Relaxed point defects in Ga3AlN4 (Cm)

Each is one defect in a periodic cell, named by the atoms that it adds and removes. Nearby atoms may have rearranged, and its site needn't be the most stable one. Unless it was free, the lattice is the bulk crystal's, which may come from another functional.

Fe in place of one Ga atom (Al9FeGa26N36, charge +3, atomic moments summing to 1.9 μB), relaxed in HSE06:
72
Lattice="0 -9.4907 0 9.0704 0 4.8358 -8.3997 -4.7454 4.8317" pbc="T T T"
Ga 0.007 -6.277 0.062
Ga 0.008 -3.213 0.066
N -1.352 -9.495 1.18
N -1.463 -6.326 1.278
N -1.463 -3.165 1.278
Ga -1.278 -7.842 2.431
Ga -1.3 -4.746 2.417
Ga -1.277 -1.648 2.43
Ga -4.419 -11.058 2.799
Ga -4.419 -7.926 2.8
Ga 1.415 -6.317 2.828
Ga -4.404 -4.747 2.803
Ga 1.415 -3.176 2.829
Ga 1.351 -9.49 2.883
N -5.413 -12.655 3.338
N 6.196 -9.49 3.33
N -5.414 -6.33 3.338
N 0.405 -11.084 3.362
N -5.414 -9.492 3.355
N 0.403 -7.897 3.363
N 6.246 -6.334 3.355
N 0.405 -4.747 3.355
N 6.245 -3.155 3.355
N -2.699 -11.058 3.705
N 3.088 -9.49 3.714
N -2.701 -7.919 3.707
N 3.126 -6.329 3.733
N -2.703 -4.744 3.73
N 3.125 -3.159 3.733
Ga -2.565 -9.489 4.838
Ga 3.246 -7.903 4.833
Ga -2.585 -6.326 4.826
Ga 3.269 -4.744 4.822
Ga -2.583 -3.163 4.825
Ga 3.247 -1.585 4.833
Al -5.715 -12.592 5.181
Al 0.098 -11.072 5.244
Al -5.697 -9.492 5.221
Al 5.877 -9.491 5.172
Al 0.098 -7.908 5.244
Al -5.715 -6.39 5.181
Al 5.924 -6.326 5.222
Al 0.104 -4.745 5.22
Al 5.924 -3.168 5.222
N -6.792 -4.748 5.645
N -6.656 -11.065 5.724
N -0.823 -9.491 5.721
N -6.655 -7.919 5.725
N 5.01 -7.92 5.718
N -0.827 -6.323 5.735
N 5.002 -4.747 5.721
N -0.827 -3.168 5.733
N 5.009 -1.574 5.718
N -4.066 -12.655 6.097
N 1.779 -11.079 6.141
N -4.025 -9.488 6.115
N 1.778 -7.901 6.14
N -4.068 -6.322 6.098
N 1.786 -4.745 6.109
Ga -3.882 -11.068 7.23
Ga 1.96 -9.489 7.242
Ga -3.882 -7.909 7.229
Ga 2.011 -6.306 7.183
Ga -3.914 -4.744 7.209
Ga 2.01 -3.182 7.184
Ga -1.253 -12.667 7.608
Ga -1.184 -9.49 7.63
Ga -1.256 -6.313 7.608
N 0.55 -12.777 8.649
N 0.536 -9.488 8.56
N 0.552 -6.197 8.661
Fe 0.663 -14.231 9.661

Fe in place of one Ga atom (Al9FeGa26N36, charge +2, atomic moments summing to 2.9 μB), loosely relaxed in HSE06:
72
Lattice="0 -9.4907 0 9.0704 0 4.8358 -8.3997 -4.7454 4.8317" pbc="T T T"
Fe 0.004 -9.488 0.004
Ga 0.015 -6.295 0.052
Ga 0.002 -3.192 0.051
N -1.422 -9.505 1.183
N -1.46 -6.329 1.278
N -1.466 -3.17 1.28
Ga -1.281 -7.87 2.41
Ga -1.3 -4.749 2.414
Ga -1.283 -1.629 2.412
Ga -4.422 -11.063 2.803
Ga 1.382 -9.486 2.839
Ga -4.426 -7.917 2.803
Ga 1.411 -6.321 2.821
Ga -4.413 -4.747 2.809
Ga 1.408 -3.169 2.819
N -5.411 -12.653 3.349
N 6.199 -9.493 3.332
N -5.421 -6.328 3.348
N 0.406 -11.074 3.353
N -5.417 -9.491 3.353
N 0.405 -7.904 3.355
N 6.243 -6.333 3.358
N 0.407 -4.746 3.354
N 6.232 -3.166 3.355
N -2.698 -11.06 3.704
N 3.099 -9.489 3.728
N -2.701 -7.919 3.703
N 3.123 -6.328 3.731
N -2.705 -4.745 3.727
N 3.116 -3.162 3.73
Ga -2.569 -9.488 4.834
Ga 3.245 -7.902 4.837
Ga -2.578 -6.329 4.825
Ga 3.262 -4.745 4.827
Ga -2.575 -3.162 4.827
Ga 3.245 -1.587 4.834
Al -5.702 -12.625 5.21
Al 0.099 -11.07 5.234
Al -5.702 -9.486 5.221
Al 5.879 -9.498 5.182
Al 0.097 -7.908 5.234
Al -5.711 -6.345 5.207
Al 5.925 -6.328 5.224
Al 0.105 -4.746 5.222
Al 5.921 -3.171 5.223
N -6.645 -11.065 5.722
N -0.825 -9.491 5.72
N -6.653 -7.905 5.718
N 5.003 -7.917 5.72
N -0.828 -6.325 5.726
N 4.999 -4.751 5.725
N -6.697 -4.725 5.68
N -0.823 -3.166 5.727
N 4.997 -1.584 5.719
N -4.038 -12.645 6.106
N 1.777 -11.079 6.139
N -4.028 -9.488 6.113
N 1.775 -7.898 6.139
N -4.046 -6.328 6.104
N 1.787 -4.744 6.115
Ga -3.875 -11.067 7.231
Ga 1.955 -9.487 7.24
Ga -3.882 -7.91 7.23
Ga 1.983 -6.305 7.21
Ga -3.908 -4.743 7.212
Ga 1.997 -3.179 7.207
Ga -1.234 -12.668 7.618
Ga -1.184 -9.492 7.634
Ga -1.24 -6.325 7.616
N 0.535 -12.733 8.614
N 0.536 -9.49 8.563
N 0.501 -6.243 8.617

Fe in place of one Ga atom (Al9FeGa26N36, charge +1, atomic moments summing to 3.8 μB), relaxed in HSE06:
72
Lattice="0 -9.4907 0 9.0704 0 4.8358 -8.3997 -4.7454 4.8317" pbc="T T T"
Ga 0.002 -6.308 0.038
Ga 0.008 -3.168 0.006
N -1.455 -9.457 1.253
N -1.464 -6.318 1.287
N -1.456 -3.154 1.274
Ga -1.303 -7.882 2.415
Ga -1.303 -4.735 2.404
Ga -1.289 -1.594 2.399
Ga -4.422 -11.068 2.808
Ga 1.391 -9.483 2.824
Ga -4.422 -7.914 2.809
Ga 1.402 -6.323 2.819
Ga -4.417 -4.75 2.808
Ga 1.406 -3.164 2.812
N 6.214 -9.498 3.346
N -5.417 -6.331 3.344
N -5.417 -12.657 3.352
N 0.405 -11.071 3.351
N -5.418 -9.493 3.351
N 0.402 -7.905 3.353
N 6.228 -6.33 3.356
N 0.404 -4.741 3.351
N 6.228 -3.165 3.351
N -2.7 -11.061 3.713
N 3.106 -9.492 3.728
N -2.709 -7.906 3.726
N 3.116 -6.327 3.729
N -2.706 -4.74 3.726
N 3.116 -3.163 3.73
Ga -2.573 -9.484 4.833
Ga 3.245 -7.907 4.832
Ga -2.576 -6.323 4.832
Ga 3.254 -4.746 4.829
Ga -2.576 -3.162 4.826
Ga 3.246 -1.587 4.832
Fe 9.067 -0.004 4.837
Al -5.71 -12.644 5.221
Al 0.101 -11.073 5.228
Al -5.711 -9.49 5.222
Al 5.906 -9.483 5.211
Al 0.105 -7.911 5.227
Al -5.713 -6.336 5.21
Al 5.925 -6.324 5.227
Al 0.106 -4.749 5.22
Al 5.929 -3.161 5.221
N -6.65 -11.072 5.722
N -0.826 -9.493 5.722
N -6.65 -7.91 5.717
N 4.993 -7.907 5.719
N -0.826 -6.328 5.719
N -6.662 -4.745 5.704
N 4.998 -4.742 5.721
N -0.826 -3.166 5.726
N 4.996 -1.578 5.721
N -4.033 -12.649 6.111
N 1.779 -11.088 6.135
N -4.033 -9.49 6.113
N 1.786 -7.919 6.116
N -4.039 -6.327 6.108
N 1.787 -4.753 6.115
Ga -3.884 -11.067 7.232
Ga 1.95 -9.494 7.237
Ga -3.881 -7.907 7.229
Ga 1.962 -6.337 7.219
Ga -3.895 -4.75 7.222
Ga 1.978 -3.19 7.218
Ga -1.226 -12.662 7.629
Ga -1.182 -9.493 7.642
Ga -1.19 -6.333 7.633
N 0.519 -12.676 8.587
N 0.537 -9.501 8.562
N 0.54 -6.313 8.55

Fe in place of one Ga atom (Al9FeGa26N36, atomic moments summing to 4.6 μB), relaxed in HSE06:
72
Lattice="0 -9.4907 0 9.0704 0 4.8358 -8.3997 -4.7454 4.8317" pbc="T T T"
Ga 0.002 -6.324 0.003
Ga 0.002 -3.164 0.003
N -1.48 -9.49 1.295
N -1.462 -6.326 1.281
N -1.461 -3.163 1.281
Ga -1.304 -7.906 2.401
Ga -1.303 -4.744 2.399
Ga -1.304 -1.582 2.401
Ga -4.425 -11.073 2.809
Ga 1.396 -9.491 2.813
Ga -4.425 -7.911 2.809
Ga 1.398 -6.328 2.811
Ga -4.427 -4.747 2.809
Ga 1.398 -3.164 2.811
N -5.42 -12.655 3.349
N -5.421 -9.492 3.35
N -5.421 -6.33 3.349
N 0.403 -11.074 3.354
N 6.225 -9.491 3.352
N 0.402 -7.909 3.354
N 6.227 -6.327 3.354
N 0.403 -4.746 3.352
N 6.227 -3.166 3.354
N -2.711 -11.073 3.728
N 3.114 -9.489 3.726
N -2.711 -7.906 3.728
N 3.114 -6.325 3.725
N -2.711 -4.744 3.725
N 3.114 -3.162 3.725
Ga -2.575 -9.489 4.832
Fe 9.067 -9.489 4.836
Ga 3.249 -7.907 4.831
Ga -2.576 -6.325 4.833
Ga 3.25 -4.744 4.832
Ga -2.576 -3.163 4.833
Ga 3.249 -1.58 4.831
Al -5.716 -12.653 5.22
Al 0.106 -11.073 5.226
Al -5.716 -9.491 5.221
Al 5.923 -9.492 5.224
Al 0.106 -7.909 5.226
Al -5.716 -6.329 5.221
Al 5.929 -6.327 5.224
Al 0.106 -4.746 5.223
Al 5.929 -3.165 5.224
N -6.649 -11.073 5.719
N -0.827 -9.491 5.72
N -6.649 -7.911 5.719
N 4.995 -7.908 5.72
N -0.827 -6.327 5.718
N -6.637 -4.746 5.724
N 4.997 -4.746 5.721
N -0.827 -3.165 5.718
N 4.995 -1.585 5.72
N -4.036 -12.65 6.112
N 1.789 -11.07 6.111
N -4.036 -9.489 6.112
N 1.789 -7.909 6.11
N -4.036 -6.328 6.113
N 1.788 -4.744 6.112
Ga -3.878 -11.069 7.23
Ga 1.943 -9.489 7.231
Ga -3.878 -7.908 7.229
Ga 1.946 -6.327 7.227
Ga -3.883 -4.743 7.226
Ga 1.946 -3.161 7.227
Ga -1.181 -12.653 7.641
Ga -1.176 -9.491 7.645
Ga -1.181 -6.329 7.641
N 0.537 -12.639 8.55
N 0.539 -9.49 8.563
N 0.537 -6.34 8.551

Fe in place of one Ga atom (Al9FeGa26N36, charge -1, atomic moments summing to 3.7 μB), relaxed in HSE06:
72
Lattice="0 -9.4907 0 9.0704 0 4.8358 -8.3997 -4.7454 4.8317" pbc="T T T"
Fe 0.006 -9.491 0.01
N -1.46 -6.326 1.28
N -1.46 -3.162 1.28
N -1.53 -9.489 1.355
Ga -1.312 -11.061 2.398
Ga -1.312 -7.917 2.398
Ga -1.305 -4.744 2.391
Ga -4.423 -11.076 2.813
Ga 1.41 -9.491 2.809
Ga -4.422 -7.907 2.813
Ga 1.394 -6.332 2.807
Ga -4.431 -4.746 2.813
Ga 1.395 -3.159 2.806
N -5.422 -9.492 3.347
N 0.402 -4.746 3.347
N -5.42 -12.655 3.352
N 0.401 -11.074 3.355
N 6.22 -9.492 3.354
N 0.401 -7.909 3.355
N -5.42 -6.329 3.353
N 6.215 -6.322 3.353
N 6.215 -3.171 3.353
N -2.716 -11.079 3.741
N 3.126 -9.489 3.739
N -2.715 -7.9 3.741
N 3.112 -6.324 3.723
N -2.711 -4.744 3.723
N 3.112 -3.163 3.722
Ga -2.578 -9.489 4.831
Ga 3.252 -7.908 4.83
Ga -2.574 -6.323 4.835
Ga 3.247 -4.744 4.83
Ga -2.574 -3.165 4.835
Ga 3.252 -1.579 4.83
Al -5.72 -12.668 5.233
Al 0.11 -11.075 5.222
Al -5.725 -9.491 5.219
Al 5.938 -9.491 5.237
Al 0.11 -7.908 5.222
Al -5.719 -6.315 5.233
Al 5.931 -6.328 5.225
Al 0.109 -4.746 5.22
Al 5.932 -3.163 5.225
N -6.651 -11.073 5.717
N -0.827 -9.492 5.723
N -6.651 -7.91 5.717
N 4.991 -7.903 5.722
N -0.827 -6.326 5.71
N 4.996 -4.746 5.722
N -0.827 -3.167 5.71
N 4.991 -1.59 5.722
N -6.557 -4.746 5.779
N -4.024 -12.644 6.115
N 1.795 -11.065 6.099
N -4.043 -9.489 6.109
N 1.795 -7.914 6.099
N -4.023 -6.333 6.115
N 1.791 -4.744 6.106
Ga 1.936 -12.647 7.232
Ga -3.881 -11.068 7.227
Ga 1.937 -9.489 7.229
Ga -3.881 -7.909 7.227
Ga 1.936 -6.331 7.233
Ga -3.888 -4.743 7.225
Ga -1.172 -12.653 7.647
Ga -1.173 -6.331 7.647
Ga -1.173 -9.492 7.653
N 0.53 -12.592 8.496
N 0.529 -6.386 8.496
N 0.54 -9.489 8.564
Ga 0.669 -11.089 9.648
Ga 0.669 -7.89 9.648

Fe in place of one Ga atom (Al9FeGa26N36, charge -2, atomic moments summing to 3.1 μB), loosely relaxed in HSE06:
72
Lattice="0 -9.4907 0 9.0704 0 4.8358 -8.3997 -4.7454 4.8317" pbc="T T T"
Fe 0.015 -9.498 0.031
N -1.541 -9.489 1.339
N -1.465 -6.322 1.28
N -1.467 -3.164 1.28
Ga -1.314 -11.061 2.394
Ga -1.315 -7.917 2.393
Ga -1.308 -4.743 2.396
Ga -4.422 -11.078 2.809
Ga 1.409 -9.491 2.801
Ga -4.423 -7.909 2.81
Ga 1.394 -6.332 2.805
Ga -4.432 -4.747 2.813
Ga 1.392 -3.162 2.807
N -5.421 -12.654 3.349
N -5.422 -9.495 3.345
N -5.422 -6.332 3.349
N 0.399 -11.072 3.351
N 6.217 -9.494 3.351
N 0.399 -7.913 3.35
N 6.219 -6.325 3.356
N 0.4 -4.748 3.35
N 6.218 -3.174 3.354
N -2.714 -11.077 3.74
N 3.127 -9.487 3.737
N -2.716 -7.899 3.739
N 3.111 -6.322 3.721
N -2.713 -4.741 3.729
N 3.109 -3.161 3.723
Ga -2.57 -12.653 4.839
Ga -2.577 -9.489 4.83
Ga 3.25 -7.904 4.829
Ga -2.57 -6.323 4.835
Ga 3.245 -4.743 4.832
Ga 3.25 -1.58 4.829
Al -5.715 -12.664 5.225
Al 0.11 -11.074 5.222
Al -5.72 -9.49 5.217
Al 5.93 -9.492 5.227
Al 0.109 -7.91 5.22
Al -5.712 -6.317 5.224
Al 5.93 -6.328 5.223
Al 0.11 -4.747 5.221
Al 5.929 -3.166 5.222
N -6.644 -11.07 5.716
N -0.825 -9.492 5.721
N -6.644 -7.909 5.718
N 4.991 -7.904 5.719
N -0.823 -6.328 5.712
N 4.996 -4.747 5.722
N -0.821 -3.168 5.715
N 4.992 -1.59 5.718
N -6.548 -4.745 5.764
N -4.028 -12.638 6.11
N 1.791 -11.064 6.099
N -4.041 -9.485 6.109
N 1.79 -7.911 6.099
N -4.025 -6.333 6.113
N 1.787 -4.742 6.11
Ga 1.93 -12.648 7.239
Ga -3.876 -11.067 7.228
Ga 1.936 -9.488 7.229
Ga -3.878 -7.907 7.229
Ga 1.929 -6.329 7.238
Ga -3.888 -4.74 7.22
Ga -1.166 -12.658 7.656
Ga -1.171 -9.494 7.653
Ga -1.171 -6.33 7.652
N 0.534 -12.59 8.521
N 0.527 -6.391 8.517
N 0.542 -9.488 8.565
Ga 0.671 -11.08 9.655
Ga 0.671 -7.898 9.657
